Relaxed structures from a DFT study of Ti at the coincidence interface of Ru(0001) with β-Si3N4(0001)

They can include metastable forms and reference structures, such as a clean host or a free molecule. Learned potentials proposed many of the starting structures, and made any amorphous part.

A periodic cell (N96Ru149Si72Ti), relaxed in r2SCAN with the first 67 atoms held:
318
Lattice="13.5215 0 0 -6.7608 11.71 0 0 0 24.551" pbc="T T T"
Ru 2.24 0.791 0.638
Ru 4.955 5.45 0.638
Ru -3.128 5.488 0.618
Ru -0.438 5.472 0.638
Ru 6.314 7.772 0.618
Ru -3.189 10.163 0.618
Ru 4.944 0.763 0.735
Ru -0.457 0.888 0.662
Ru -1.814 3.144 0.735
Ru 6.22 3.066 0.662
Ru 9.002 3.11 0.68
Ru 7.588 5.405 0.707
Ru -1.715 7.775 0.707
Ru 0.995 7.759 0.662
Ru 3.627 7.806 0.735
Ru -0.434 10.147 0.68
Ru -5.877 10.243 0.707
Ru 4.95 10.166 0.68
Ru 7.614 0.785 0.839
Ru 10.392 0.82 0.839
Ru 3.578 3.05 0.823
Ru 0.849 3.183 0.823
Ru 2.329 5.48 0.823
Ru -4.508 7.808 0.788
Ru 2.273 10.108 0.839
N 11.282 1.07 21.818
N 2.063 1.39 21.819
N 6.953 1.432 21.818
N 4.525 4.998 21.819
N 0.169 5.326 21.819
N 8.827 5.316 21.804
N -2.257 8.893 21.804
N 2.044 9.211 21.818
N 6.948 9.215 21.804
Si 9.543 3.704 21.879
Si -1.563 5.524 21.944
Si 5.563 6.399 21.944
Si 5.194 9.401 21.879
Si -1.219 10.318 21.879
Si -4.003 11.5 21.944
N 4.497 0.027 22.009
Si 5.221 1.648 21.953
Si -1.186 2.462 21.953
N -2.228 3.9 22.009
Si 2.723 7.603 21.953
N 4.488 7.787 22.009
N 9.013 0.001 23.216
Si 10.805 0.17 23.215
Si 7.971 1.469 23.215
N 8.974 2.833 23.203
N 2.252 3.904 23.213
Si 8.375 6.158 23.232
N -4.508 7.808 23.184
Si -2.761 8.08 23.232
Si 7.904 9.185 23.232
Si 1.502 10.075 23.215
N -0.181 10.261 23.203
N 4.724 10.329 23.203
Si 1.597 2.174 23.281
Si 4.079 4.202 23.281
Si 1.082 5.337 23.281
N -0.166 2.264 23.372
N 4.882 2.631 23.372
N -2.109 6.414 23.38
N 6.606 6.427 23.38
N 2.041 6.818 23.372
N -4.501 10.583 23.38
Ru 10.338 3.918 2.737
Ru 4.984 8.602 2.736
Ru -1.806 10.898 2.735
Ru 0.914 1.54 2.777
Ru 3.593 1.507 2.807
Ru 6.288 1.567 2.788
Ru 11.731 1.574 2.798
Ru -0.493 3.938 2.804
Ru 2.25 3.902 2.822
Ru 4.965 3.923 2.78
Ru 7.65 3.888 2.762
Ru -1.827 6.232 2.841
Ru 0.876 6.242 2.779
Ru 9.01 6.2 2.756
Ru 3.655 6.263 2.809
Ru 6.311 6.268 2.843
Ru -3.117 8.606 2.756
Ru -0.433 8.586 2.762
Ru 2.257 8.564 2.786
Ru 7.622 8.61 2.757
Ru -4.49 10.915 2.841
Ru 6.299 10.943 2.765
Ru 8.991 1.581 2.861
Ru 0.892 10.9 2.861
Ru 3.633 10.936 2.86
Ru 2.247 0.771 4.91
Ru 4.956 0.767 4.932
Ru 7.639 0.774 4.932
Ru 10.364 0.788 4.933
Ru 13.061 0.779 4.925
Ru 0.881 3.109 4.936
Ru 3.612 3.11 4.928
Ru 6.305 3.114 4.925
Ru 9.012 3.136 4.928
Ru 11.703 3.115 4.933
Ru -0.457 5.465 4.909
Ru 2.249 5.473 4.928
Ru 4.958 5.458 4.911
Ru 7.661 5.452 4.907
Ru 10.351 5.45 4.918
Ru -1.805 7.809 4.9
Ru 0.897 7.8 4.924
Ru 3.604 7.81 4.935
Ru 6.298 7.814 4.924
Ru 9.009 7.803 4.9
Ru -3.15 10.141 4.919
Ru -0.475 10.136 4.922
Ru 2.255 10.127 4.928
Ru 4.969 10.13 4.934
Ru 7.647 10.142 4.903
Ru 9.014 6.254 7.042
Ru -3.176 8.576 7.04
Ru 7.668 8.566 7.045
Ru 11.726 1.537 7.113
Ru 0.896 1.563 7.081
Ru 3.604 1.575 7.095
Ru 6.306 1.575 7.09
Ru 9.008 1.561 7.078
Ru -0.439 3.882 7.084
Ru 2.246 3.896 7.052
Ru 4.949 3.893 7.092
Ru 7.667 3.892 7.071
Ru 10.365 3.88 7.068
Ru -1.809 6.245 7.081
Ru 0.902 6.234 7.087
Ru 3.583 6.231 7.095
Ru 6.311 6.233 7.081
Ru -0.46 8.588 7.061
Ru 2.228 8.568 7.088
Ru 4.938 8.582 7.076
Ru -4.52 10.921 7.083
Ru -1.801 10.936 7.068
Ru 0.891 10.924 7.083
Ru 3.603 10.902 7.069
Ru 6.295 10.913 7.066
Ru 10.342 5.458 9.144
Ru -1.838 7.856 9.148
Ru -3.162 10.123 9.146
Ru 7.618 10.086 9.148
Ru 10.363 0.743 9.203
Ru 13.067 0.744 9.239
Ru 2.24 0.792 9.164
Ru 4.954 0.842 9.209
Ru 7.652 0.778 9.203
Ru -1.751 3.07 9.198
Ru 6.319 3.15 9.248
Ru 9.024 3.096 9.217
Ru -0.433 5.441 9.161
Ru 4.931 5.441 9.165
Ru 7.722 5.447 9.151
Ru 0.844 7.785 9.238
Ru 3.53 7.762 9.21
Ru 6.317 7.802 9.15
Ru 9.009 7.796 9.226
Ru -0.453 10.144 9.205
Ru 2.228 10.126 9.199
Ru 4.94 10.151 9.229
Ru 0.878 3.074 9.276
Ru 3.628 3.131 9.264
Ru 2.216 5.472 9.268
Ru 6.354 6.249 11.108
Ru -1.848 6.27 11.103
Ru -4.523 10.87 11.112
Ru 9.003 1.531 11.247
Ru 10.498 3.89 11.224
Ru 4.896 8.458 11.213
Ru -1.883 11.027 11.215
Ru 6.416 1.628 11.282
Ru 2.241 3.885 11.261
Ru 7.703 3.979 11.32
Ru 9.028 6.191 11.305
Ru -3.124 8.629 11.307
Ru -0.566 8.554 11.323
Ru 2.103 8.613 11.279
Ru 7.606 8.56 11.31
Ru 3.525 10.84 11.287
Ru 6.385 10.816 11.346
Ru 0.923 10.959 11.252
Ti 11.669 1.291 11.421
Ru 0.986 1.5 11.354
Ru 3.581 1.651 11.378
Ru -0.361 3.863 11.399
Ru 4.967 3.982 11.357
Ru 3.546 6.145 11.387
Ru 0.816 6.21 11.359
N 2.102 1.406 13.233
N 4.516 5.052 13.222
N 0.154 5.308 13.229
N 8.672 5.304 13.227
N -2.139 8.784 13.222
N 7.007 9.39 13.215
N 11.379 1.262 13.346
N 6.826 1.4 13.322
Si 5.116 1.565 13.331
Si 9.393 3.748 13.313
Si -1.578 5.624 13.283
Si 5.637 6.41 13.282
Si 2.883 7.584 13.322
N 2.197 9.17 13.303
Si 5.293 9.576 13.3
Si -1.139 10.181 13.305
Si -4.047 11.467 13.28
Si -1.16 2.701 13.393
N 11.148 4.017 13.39
N 4.647 7.913 13.357
N -2.249 11.579 13.353
N 9.042 0.038 14.543
N 2.267 3.929 14.523
Si 10.794 0.302 14.648
Si 7.929 1.415 14.623
Si 1.592 2.316 14.636
Si 4.002 4.137 14.618
Si 1.213 5.326 14.619
Si 8.287 6.225 14.639
N -4.502 7.828 14.574
Si -2.748 7.996 14.639
Si 7.998 9.265 14.633
Si 1.621 10.1 14.619
N 4.677 2.511 14.724
N 8.951 2.85 14.708
N 6.564 6.405 14.745
N 2.271 6.735 14.715
N -0.139 10.246 14.702
N 4.762 10.404 14.712
N -4.506 10.666 14.745
N -0.147 2.564 14.779
N -2.034 6.42 14.75
N 4.53 0.018 16.107
N 11.285 1.083 16.14
N 2.039 1.447 16.108
N 6.983 1.442 16.111
Si 5.231 1.64 16.141
Si 9.508 3.731 16.12
N -2.247 3.916 16.124
N 4.519 4.959 16.098
N 8.789 5.347 16.09
N 0.238 5.366 16.097
Si -1.524 5.533 16.145
Si 5.545 6.403 16.144
Si 2.752 7.638 16.139
N 4.508 7.838 16.108
N -2.238 8.867 16.091
N 2.054 9.256 16.108
N 6.991 9.264 16.087
Si 5.234 9.46 16.115
Si -1.189 10.291 16.114
Si -3.992 11.544 16.145
Si -1.192 2.501 16.177
N 9.022 0.016 17.53
Si 7.975 1.44 17.537
Si 1.551 2.302 17.549
N 2.261 3.919 17.522
Si 4.018 4.107 17.537
Si 1.219 5.348 17.538
Si 8.302 6.206 17.529
N -4.501 7.821 17.517
Si -2.743 8.01 17.527
Si 7.98 9.25 17.526
Si 1.551 10.107 17.538
Si 10.779 0.208 17.55
N -0.207 2.477 17.607
N 4.749 2.498 17.58
N 9.003 2.881 17.553
N -2.008 6.398 17.58
N 6.539 6.377 17.579
N 2.246 6.785 17.576
N -0.211 10.274 17.553
N 4.752 10.308 17.557
N -4.511 10.69 17.577
N 4.51 0.011 19.027
N 11.291 1.046 18.992
N 2.026 1.431 18.988
N 6.986 1.46 18.979
Si 5.225 1.629 19.024
Si -1.204 2.486 19.041
Si 9.516 3.725 18.991
N -2.247 3.914 19.034
N 4.525 4.949 18.984
N 8.78 5.335 18.967
N 0.227 5.361 18.981
Si -1.533 5.53 19.022
Si 5.553 6.388 19.023
Si 2.752 7.625 19.025
N 4.511 7.813 19.028
N -2.236 8.852 18.968
N 2.018 9.235 18.979
N 6.988 9.263 18.965
Si 5.226 9.43 18.989
Si -1.208 10.294 18.988
Si -4.006 11.53 19.024
N 9.015 0.004 20.44
Si 10.777 0.183 20.411
Si 7.977 1.441 20.408
Si 1.543 2.292 20.422
N 9.019 2.871 20.418
N 2.255 3.91 20.441
Si 4.013 4.099 20.417
Si 1.211 5.337 20.418
Si 8.299 6.2 20.398
N -4.506 7.812 20.416
Si -2.751 7.998 20.396
Si 7.977 9.239 20.397
Si 1.53 10.097 20.409
N -0.229 10.285 20.42
N 4.734 10.277 20.42
N -0.212 2.469 20.479
N 4.738 2.49 20.47
N -2.027 6.387 20.467
N 6.542 6.379 20.468
N 2.242 6.769 20.467
N -4.51 10.67 20.465

A slab (N96Ru149Si72Ti), relaxed in r2SCAN with the first 67 atoms held:
318
Lattice="13.5215 0 0 -6.7608 11.71 0 0 0 35.77" pbc="T T F"
N 11.282 1.07 15.294
N 2.063 1.39 15.295
N 6.953 1.432 15.294
N 4.525 4.998 15.295
N 0.169 5.326 15.295
N 8.827 5.316 15.28
N -2.257 8.893 15.28
N 2.044 9.211 15.294
N 6.948 9.215 15.28
Si 5.221 1.648 15.429
Si -1.186 2.462 15.429
Si 9.543 3.704 15.356
Si -1.563 5.524 15.421
Si 5.563 6.399 15.421
Si 2.723 7.604 15.429
Si 5.194 9.401 15.356
Si -1.219 10.318 15.356
Si -4.003 11.5 15.421
N 4.496 0.027 15.486
N -2.228 3.9 15.486
N 4.488 7.787 15.486
N 9.013 0.001 16.692
Si 10.805 0.17 16.692
Si 7.971 1.469 16.692
N 8.974 2.833 16.679
N 2.252 3.904 16.69
Si 8.375 6.158 16.708
N -4.508 7.808 16.66
Si -2.761 8.08 16.708
Si 7.904 9.185 16.708
Si 1.502 10.075 16.692
N -0.181 10.261 16.679
N 4.724 10.329 16.679
Si 1.597 2.174 16.758
N -0.166 2.264 16.848
N 4.882 2.631 16.848
Si 4.079 4.202 16.758
Si 1.082 5.337 16.758
N 2.041 6.818 16.848
N -2.109 6.414 16.856
N 6.606 6.427 16.856
N -4.501 10.583 16.856
Ru -3.128 5.488 18.645
Ru 6.313 7.772 18.645
Ru -3.189 10.163 18.645
Ru 2.24 0.791 18.666
Ru -0.457 0.888 18.69
Ru 6.22 3.066 18.69
Ru 9.002 3.11 18.708
Ru 4.955 5.45 18.666
Ru 7.588 5.405 18.734
Ru -0.438 5.472 18.666
Ru -1.716 7.775 18.734
Ru 0.995 7.76 18.69
Ru -0.434 10.147 18.708
Ru -5.877 10.243 18.734
Ru 4.95 10.166 18.708
Ru 4.944 0.763 18.763
Ru 3.578 3.05 18.85
Ru -1.814 3.144 18.763
Ru 0.849 3.183 18.85
Ru 2.329 5.48 18.85
Ru -4.508 7.808 18.815
Ru 3.627 7.806 18.763
Ru 7.614 0.785 18.866
Ru 10.392 0.82 18.866
Ru 2.272 10.108 18.866
N 4.504 0.002 6.499
N -2.253 3.906 6.499
N 4.506 7.806 6.499
N 11.256 1.063 6.699
N 2.05 1.436 6.705
N 6.972 1.412 6.699
N 4.492 4.963 6.705
N 0.216 5.314 6.705
N 8.81 5.338 6.693
N -2.268 8.867 6.693
N 2.051 9.238 6.699
N 6.976 9.219 6.693
Si 2.809 0.046 6.944
Si 5.39 1.449 6.944
Si 12.079 2.415 6.944
Si 9.57 3.949 6.932
Si -1.367 5.352 6.944
Si 5.316 6.315 6.944
Si 2.81 7.849 6.944
Si 5.393 9.256 6.932
Si -1.444 10.219 6.932
Si 10.762 0.187 8.048
Si 7.978 1.423 8.048
Si 8.298 6.202 8.044
Si -2.76 7.992 8.044
Si 7.98 9.23 8.044
Si 1.539 10.103 8.048
N 9.013 0.001 8.076
Si 1.538 2.298 8.056
N 9.059 2.851 8.139
N 2.252 3.905 8.085
Si 4.001 4.089 8.056
Si 1.219 5.326 8.056
N -2.063 6.343 8.15
N 6.522 6.423 8.15
N -4.508 7.808 8.069
N 4.697 10.246 8.139
N -0.239 10.326 8.139
N 4.696 2.439 8.153
N -0.238 2.521 8.153
N 2.3 6.753 8.153
N -4.462 10.658 8.15
N 4.505 0.001 9.552
N 11.294 1.003 9.568
N 1.978 1.429 9.575
N 7.005 1.476 9.568
Si 5.248 1.623 9.622
Si -1.221 2.451 9.622
Si 9.491 3.737 9.605
N -2.255 3.905 9.552
N 4.533 4.905 9.575
N 8.739 5.332 9.561
N 0.246 5.38 9.575
Si -1.512 5.526 9.62
Si 5.539 6.354 9.62
Si 2.731 7.639 9.622
N 4.506 7.807 9.552
N -2.227 8.808 9.561
N 1.98 9.235 9.568
N 7.007 9.283 9.561
Si 5.249 9.43 9.605
Si -1.222 10.257 9.605
Si -4.03 11.544 9.62
N 9.013 0.001 11.018
Si 10.769 0.186 11.004
Si 7.976 1.429 11.004
Si 1.534 2.293 11.013
N -0.229 2.47 11.049
N 4.736 2.473 11.049
N 9.012 2.868 11.026
N 2.252 3.905 11.024
Si 4.007 4.088 11.013
Si 1.216 5.333 11.013
Si 8.294 6.198 10.997
N -2.024 6.376 11.046
N 6.531 6.372 11.046
N 2.251 6.771 11.049
N -4.508 7.808 11.004
Si -2.754 7.99 10.998
Si 7.979 9.236 10.997
Si 1.534 10.098 11.004
N -0.229 10.277 11.026
N 4.736 10.279 11.026
N -4.511 10.675 11.046
N 11.289 1.031 12.449
N 6.984 1.457 12.449
N 8.771 5.327 12.439
N -2.239 8.838 12.439
N 2.007 9.226 12.449
N 6.986 9.258 12.439
N 4.503 0.003 12.496
N 2.009 1.422 12.458
Si 5.223 1.619 12.5
Si -1.212 2.475 12.5
Si 9.512 3.72 12.466
N -2.252 3.906 12.496
N 4.524 4.935 12.457
N 0.224 5.357 12.457
Si -1.535 5.52 12.496
Si 5.546 6.377 12.496
Si 2.747 7.62 12.5
N 4.506 7.804 12.496
Si 5.224 9.419 12.466
Si -1.218 10.284 12.466
Si -4.014 11.527 12.496
N 9.013 0.001 13.916
Si 10.776 0.182 13.882
Si 7.975 1.437 13.882
Si 1.538 2.287 13.894
N -0.219 2.464 13.943
N 4.736 2.485 13.943
N 9.019 2.868 13.893
N 2.252 3.905 13.923
Si 4.011 4.094 13.894
Si 1.209 5.333 13.894
Si 8.296 6.196 13.872
N -2.031 6.381 13.939
N 6.539 6.376 13.939
N 2.241 6.765 13.943
N -4.508 7.808 13.895
Si -2.753 7.993 13.872
Si 7.975 9.235 13.872
Si 1.528 10.094 13.882
N -0.233 10.283 13.893
N 4.732 10.273 13.893
N -4.511 10.667 13.939
Ru 0.913 1.537 20.812
Ru 3.592 1.502 20.828
Ru 6.286 1.566 20.814
Ru 11.735 1.573 20.821
Ru -0.494 3.941 20.836
Ru 4.968 3.926 20.808
Ru 7.648 3.888 20.796
Ru 10.339 3.921 20.766
Ru 0.873 6.242 20.807
Ru 9.008 6.203 20.79
Ru 3.661 6.261 20.828
Ru -3.118 8.603 20.791
Ru -0.434 8.584 20.795
Ru 2.259 8.562 20.817
Ru 4.984 8.599 20.767
Ru 7.627 8.609 20.79
Ru -1.806 10.896 20.767
Ru 6.303 10.947 20.795
Ru 8.989 1.581 20.887
Ru 2.253 3.903 20.853
Ru -1.828 6.236 20.872
Ru 6.312 6.271 20.872
Ru -4.492 10.912 20.876
Ru 0.893 10.898 20.888
Ru 3.633 10.937 20.894
Ru 2.25 0.772 22.94
Ru 0.882 3.122 22.942
Ru 3.618 3.112 22.947
Ru -0.457 5.473 22.946
Ru 2.257 5.485 22.947
Ru 4.964 5.466 22.944
Ru 7.665 5.462 22.939
Ru 10.347 5.462 22.946
Ru -1.802 7.812 22.941
Ru 6.311 7.824 22.946
Ru -3.143 10.14 22.948
Ru 4.974 10.139 22.948
Ru 7.658 10.15 22.934
Ru 4.964 0.765 22.965
Ru 7.643 0.778 22.958
Ru 10.365 0.795 22.952
Ru 13.067 0.782 22.982
Ru 6.306 3.119 22.953
Ru 9.012 3.146 22.951
Ru 11.7 3.134 22.957
Ru -4.508 7.805 22.959
Ru 0.906 7.809 22.954
Ru 3.615 7.817 22.965
Ru -0.471 10.139 22.956
Ru 2.264 10.14 22.959
Ru 0.909 1.563 25.089
Ru 3.603 1.559 25.11
Ru 6.306 1.564 25.115
Ru 9.011 1.56 25.116
Ru 11.715 1.563 25.092
Ru -0.451 3.894 25.109
Ru 2.252 3.902 25.088
Ru 4.952 3.902 25.112
Ru 7.661 3.903 25.108
Ru 10.362 3.905 25.113
Ru -1.81 6.244 25.115
Ru 0.902 6.24 25.111
Ru 3.607 6.239 25.11
Ru 6.31 6.248 25.116
Ru 9.01 6.242 25.104
Ru -3.156 8.582 25.101
Ru -0.453 8.583 25.107
Ru 2.251 8.578 25.114
Ru 4.96 8.588 25.114
Ru 7.662 8.587 25.104
Ru -4.516 10.929 25.117
Ru -1.804 10.924 25.113
Ru 0.9 10.926 25.116
Ru 3.613 10.933 25.115
Ru 6.312 10.92 25.09
Ru 2.267 0.771 27.242
Ru 7.657 0.78 27.244
Ru 10.351 0.77 27.248
Ru 0.899 3.135 27.247
Ru 3.604 3.119 27.245
Ru 9.01 3.122 27.246
Ru -0.453 5.46 27.234
Ru 2.257 5.465 27.246
Ru 4.958 5.461 27.238
Ru 7.661 5.462 27.241
Ru 10.358 5.467 27.247
Ru -1.806 7.806 27.237
Ru 0.898 7.802 27.246
Ru 6.311 7.805 27.246
Ru -5.846 10.136 27.246
Ru -3.158 10.143 27.241
Ru -0.452 10.143 27.237
Ru 2.253 10.146 27.24
Ru 4.945 10.141 27.247
Ti -0.451 0.781 27.31
Ru 4.96 0.779 27.255
Ru -1.805 3.137 27.258
Ru 6.307 3.123 27.25
Ru 3.605 7.798 27.256
Ru 9.014 7.8 27.259
Ru 0.91 1.565 29.303
Ru 3.615 1.552 29.289
Ru 6.309 1.562 29.292
Ru 9.002 1.553 29.29
Ru 11.707 1.564 29.303
Ru -0.453 3.908 29.282
Ru 2.254 3.911 29.282
Ru 4.957 3.9 29.292
Ru 7.658 3.903 29.292
Ru 10.361 3.914 29.289
Ru -1.802 6.248 29.293
Ru 0.902 6.247 29.288
Ru 3.605 6.242 29.291
Ru 6.307 6.236 29.297
Ru 9.01 6.242 29.293
Ru -3.15 8.582 29.291
Ru -0.454 8.585 29.284
Ru 2.244 8.579 29.288
Ru 4.951 8.579 29.289
Ru 7.668 8.579 29.29
Ru -4.503 10.925 29.288
Ru -1.802 10.919 29.288
Ru 0.897 10.922 29.288
Ru 3.596 10.925 29.284
Ru 6.309 10.908 29.304

A slab (N96Ru149Si72Ti), relaxed in r2SCAN with the first 67 atoms held:
318
Lattice="13.5215 0 0 -6.7608 11.71 0 0 0 35.77" pbc="T T F"
N 11.282 1.07 15.294
N 2.063 1.39 15.295
N 6.953 1.432 15.294
N 4.525 4.998 15.295
N 0.169 5.326 15.295
N 8.827 5.316 15.28
N -2.257 8.893 15.28
N 2.044 9.211 15.294
N 6.948 9.215 15.28
Si 5.221 1.648 15.429
Si -1.186 2.462 15.429
Si 9.543 3.704 15.356
Si -1.563 5.524 15.421
Si 5.563 6.399 15.421
Si 2.723 7.604 15.429
Si 5.194 9.401 15.356
Si -1.219 10.318 15.356
Si -4.003 11.5 15.421
N 4.496 0.027 15.486
N -2.228 3.9 15.486
N 4.488 7.787 15.486
N 9.013 0.001 16.692
Si 10.805 0.17 16.692
Si 7.971 1.469 16.692
N 8.974 2.833 16.679
N 2.252 3.904 16.69
Si 8.375 6.158 16.708
N -4.508 7.808 16.66
Si -2.761 8.08 16.708
Si 7.904 9.185 16.708
Si 1.502 10.075 16.692
N -0.181 10.261 16.679
N 4.724 10.329 16.679
Si 1.597 2.174 16.758
N -0.166 2.264 16.848
N 4.882 2.631 16.848
Si 4.079 4.202 16.758
Si 1.082 5.337 16.758
N 2.041 6.818 16.848
N -2.109 6.414 16.856
N 6.606 6.427 16.856
N -4.501 10.583 16.856
Ru -3.128 5.488 18.645
Ru 6.313 7.772 18.645
Ru -3.189 10.163 18.645
Ru 2.24 0.791 18.666
Ru -0.457 0.888 18.69
Ru 6.22 3.066 18.69
Ru 9.002 3.11 18.708
Ru 4.955 5.45 18.666
Ru 7.588 5.405 18.734
Ru -0.438 5.472 18.666
Ru -1.716 7.775 18.734
Ru 0.995 7.76 18.69
Ru -0.434 10.147 18.708
Ru -5.877 10.243 18.734
Ru 4.95 10.166 18.708
Ru 4.944 0.763 18.763
Ru 3.578 3.05 18.85
Ru -1.814 3.144 18.763
Ru 0.849 3.183 18.85
Ru 2.329 5.48 18.85
Ru -4.508 7.808 18.815
Ru 3.627 7.806 18.763
Ru 7.614 0.785 18.866
Ru 10.392 0.82 18.866
Ru 2.272 10.108 18.866
N 4.504 0.002 6.5
N -2.253 3.906 6.5
N 4.506 7.806 6.5
N 11.256 1.064 6.7
N 2.05 1.436 6.706
N 6.972 1.412 6.7
N 4.491 4.963 6.706
N 0.216 5.314 6.706
N 8.81 5.338 6.694
N -2.268 8.867 6.694
N 2.051 9.238 6.7
N 6.976 9.219 6.694
Si 2.808 0.046 6.945
Si 5.39 1.449 6.945
Si 12.079 2.415 6.945
Si 9.569 3.949 6.933
Si -1.367 5.352 6.945
Si 5.316 6.315 6.945
Si 2.81 7.849 6.945
Si 5.393 9.256 6.933
Si -1.444 10.219 6.934
Si 10.762 0.188 8.049
Si 7.977 1.423 8.049
Si 8.298 6.202 8.045
Si -2.76 7.992 8.045
Si 7.979 9.23 8.045
Si 1.539 10.103 8.049
N 9.013 0.001 8.077
Si 1.538 2.299 8.057
N 9.059 2.851 8.14
N 2.252 3.905 8.087
Si 4.001 4.089 8.057
Si 1.219 5.326 8.057
N -4.508 7.808 8.071
N 4.698 10.247 8.14
N -0.238 10.326 8.14
N 4.696 2.44 8.154
N -0.238 2.521 8.154
N -2.063 6.343 8.151
N 6.522 6.423 8.151
N 2.299 6.754 8.154
N -4.462 10.658 8.151
N 4.505 0.001 9.553
N 11.294 1.004 9.569
N 1.979 1.429 9.576
N 7.005 1.475 9.569
Si 5.248 1.623 9.623
Si -1.221 2.451 9.623
Si 9.491 3.737 9.606
N -2.255 3.905 9.553
N 4.533 4.905 9.576
N 8.74 5.333 9.562
N 0.245 5.38 9.576
Si -1.512 5.526 9.621
Si 5.539 6.354 9.621
Si 2.731 7.639 9.623
N 4.507 7.807 9.553
N -2.228 8.809 9.562
N 1.98 9.235 9.569
N 7.006 9.282 9.562
Si 5.249 9.43 9.606
Si -1.222 10.257 9.606
Si -4.031 11.544 9.621
N 9.013 0.001 11.019
Si 10.769 0.186 11.005
Si 7.976 1.429 11.005
Si 1.534 2.293 11.014
N -0.229 2.47 11.05
N 4.736 2.473 11.05
N 9.011 2.868 11.027
N 2.252 3.905 11.025
Si 4.007 4.088 11.014
Si 1.216 5.333 11.014
Si 8.294 6.198 10.998
N -2.024 6.376 11.046
N 6.531 6.372 11.046
N 2.251 6.771 11.05
N -4.508 7.808 11.005
Si -2.755 7.99 10.998
Si 7.979 9.236 10.998
Si 1.534 10.099 11.005
N -0.229 10.276 11.027
N 4.736 10.279 11.027
N -4.511 10.676 11.046
N 11.289 1.031 12.45
N 6.984 1.457 12.45
N 8.771 5.327 12.44
N -2.239 8.839 12.44
N 2.007 9.225 12.45
N 6.986 9.258 12.44
N 4.503 0.003 12.497
N 2.009 1.422 12.458
Si 5.223 1.619 12.501
Si -1.212 2.475 12.501
Si 9.512 3.72 12.467
N -2.252 3.906 12.497
N 4.525 4.935 12.458
N 0.224 5.357 12.458
Si -1.535 5.52 12.497
Si 5.546 6.377 12.496
Si 2.747 7.62 12.501
N 4.506 7.804 12.497
Si 5.224 9.419 12.467
Si -1.218 10.284 12.467
Si -4.014 11.527 12.497
N 9.013 0.001 13.916
Si 10.776 0.182 13.882
Si 7.976 1.437 13.882
Si 1.538 2.287 13.895
N -0.219 2.464 13.943
N 4.736 2.485 13.943
N 9.019 2.868 13.894
N 2.252 3.905 13.923
Si 4.011 4.094 13.895
Si 1.209 5.333 13.895
Si 8.296 6.196 13.873
N -2.031 6.381 13.94
N 6.539 6.376 13.94
N 2.241 6.765 13.943
N -4.508 7.808 13.895
Si -2.754 7.993 13.873
Si 7.975 9.235 13.872
Si 1.528 10.094 13.882
N -0.233 10.283 13.894
N 4.732 10.273 13.894
N -4.511 10.667 13.94
Ru 0.915 1.538 20.806
Ru 3.59 1.502 20.828
Ru 6.286 1.565 20.815
Ru 11.733 1.576 20.816
Ru -0.496 3.942 20.828
Ru 4.969 3.925 20.807
Ru 7.65 3.885 20.795
Ru 10.339 3.916 20.77
Ru 0.873 6.242 20.806
Ru 9.006 6.204 20.804
Ru 3.661 6.261 20.828
Ru -3.116 8.603 20.791
Ru -0.435 8.583 20.796
Ru 2.259 8.562 20.817
Ru 4.986 8.599 20.77
Ru 7.627 8.611 20.791
Ru -1.806 10.895 20.767
Ru 6.303 10.944 20.794
Ru 8.991 1.581 20.889
Ru 2.252 3.901 20.853
Ru -1.829 6.236 20.87
Ru 6.314 6.272 20.871
Ru -4.489 10.911 20.869
Ru 0.894 10.897 20.887
Ru 3.633 10.936 20.888
Ru 2.248 0.772 22.943
Ru 0.882 3.118 22.947
Ru 3.619 3.111 22.947
Ru -0.454 5.47 22.943
Ru 2.256 5.483 22.945
Ru 4.962 5.465 22.942
Ru 7.666 5.46 22.939
Ru 10.346 5.459 22.944
Ru -1.802 7.811 22.947
Ru -3.143 10.142 22.945
Ru 7.655 10.152 22.94
Ru 4.962 0.764 22.962
Ru 7.646 0.775 22.959
Ru 10.368 0.795 22.959
Ru 13.065 0.783 22.951
Ru 6.306 3.116 22.952
Ru 9.012 3.144 22.963
Ru 11.703 3.126 22.962
Ru 0.906 7.809 22.954
Ru 3.616 7.819 22.966
Ru 6.311 7.823 22.953
Ru 9.013 7.805 22.958
Ru -0.47 10.137 22.955
Ru 2.265 10.14 22.959
Ru 4.976 10.139 22.955
Ru 0.902 1.559 25.105
Ru 3.603 1.558 25.104
Ru 6.306 1.56 25.112
Ru 9.012 1.563 25.121
Ru 11.722 1.558 25.113
Ru -0.453 3.904 25.107
Ru 2.253 3.903 25.083
Ru 4.956 3.904 25.108
Ru 7.664 3.901 25.097
Ru 10.357 3.901 25.101
Ru -1.808 6.249 25.104
Ru 0.901 6.239 25.11
Ru 3.605 6.24 25.108
Ru 9.011 6.243 25.124
Ru 6.312 6.252 25.104
Ru -3.15 8.581 25.089
Ru -0.457 8.58 25.113
Ru 2.251 8.58 25.117
Ru 4.965 8.585 25.119
Ru 7.656 8.584 25.089
Ru -4.506 10.92 25.114
Ru -1.804 10.922 25.11
Ru 0.902 10.922 25.117
Ru 3.603 10.925 25.118
Ru 6.311 10.928 25.107
Ru -0.449 0.777 27.24
Ru 2.253 0.778 27.227
Ru 4.956 0.774 27.243
Ru 7.661 0.775 27.241
Ru 10.365 0.775 27.242
Ru 0.9 3.118 27.232
Ru 3.604 3.116 27.232
Ru 6.306 3.116 27.244
Ru 11.719 3.116 27.247
Ru -0.45 5.458 27.232
Ru 2.253 5.46 27.234
Ru 4.955 5.459 27.232
Ru 7.669 5.463 27.244
Ru 10.355 5.464 27.248
Ru -3.155 10.143 27.238
Ru -0.453 10.141 27.243
Ru 2.252 10.142 27.247
Ru 4.959 10.145 27.243
Ru 7.66 10.144 27.236
Ru 9.011 3.126 27.255
Ru -1.814 7.799 27.256
Ru 0.898 7.798 27.25
Ru 3.607 7.8 27.253
Ru 6.319 7.8 27.259
Ru 9.013 7.792 27.261
Ru 0.904 1.563 29.281
Ru 3.601 1.558 29.28
Ru 6.31 1.558 29.288
Ru 9.013 1.56 29.298
Ru 11.718 1.556 29.288
Ru -0.452 3.894 29.279
Ru 2.253 3.895 29.272
Ru 4.955 3.893 29.278
Ru 7.639 3.855 29.291
Ru 10.388 3.857 29.292
Ru -1.756 6.24 29.296
Ru 0.898 6.238 29.288
Ru 3.61 6.24 29.288
Ru 6.259 6.24 29.297
Ru -3.132 8.624 29.294
Ru -0.456 8.582 29.299
Ru 2.25 8.585 29.289
Ru 4.963 8.582 29.3
Ru 7.639 8.624 29.293
Ru -4.509 10.926 29.283
Ru -1.806 10.921 29.288
Ru 0.904 10.92 29.289
Ru 3.6 10.921 29.289
Ru 6.312 10.921 29.288
Ti 9.011 6.246 29.376
